Relaxed structures from a DFT study of a free-standing (100) film of 6 cation layers cut from θ (C2/m) Al2O3; indexed on a 11.8 × 2.9 × 5.6 Å cell, bare

They can include metastable forms, forms that only their symmetry keeps from distorting, and reference structures, such as a clean host or a free molecule. Many lattices were held, and may come from another functional. Learned potentials proposed many of the starting structures, and made any amorphous part.

A film (12 Al and 18 O atoms), relaxed in r2SCAN+rVV10:
30
Lattice="2.9037 0 0 0 5.6099 0 0 0 29.3" pbc="T T F"
O 1.448 1.465 7.002
O 1.448 3.907 7.026
Al 2.9 2.682 7.258
Al 1.448 5.497 7.837
O 2.9 5.514 8.849
O 2.9 2.658 9.074
Al 1.448 2.694 10.042
Al 2.9 5.424 10.73
O 1.448 4.255 10.816
O 1.448 1.148 10.924
O 2.899 5.592 12.68
O 2.899 2.504 12.793
Al 1.448 1.316 12.854
Al 2.899 4.059 13.605
O 1.447 4.105 14.588
O 1.447 1.209 14.712
Al 2.899 1.255 15.695
Al 1.447 3.998 16.446
O 2.899 2.81 16.507
O 2.899 5.332 16.62
O 1.447 4.166 18.376
O 1.447 1.059 18.484
Al 2.899 5.5 18.57
Al 1.447 2.619 19.258
O 2.899 2.656 20.226
O 2.899 5.41 20.451
Al 1.447 5.427 21.463
Al 2.899 2.632 22.042
O 1.447 1.407 22.274
O 1.447 3.849 22.298
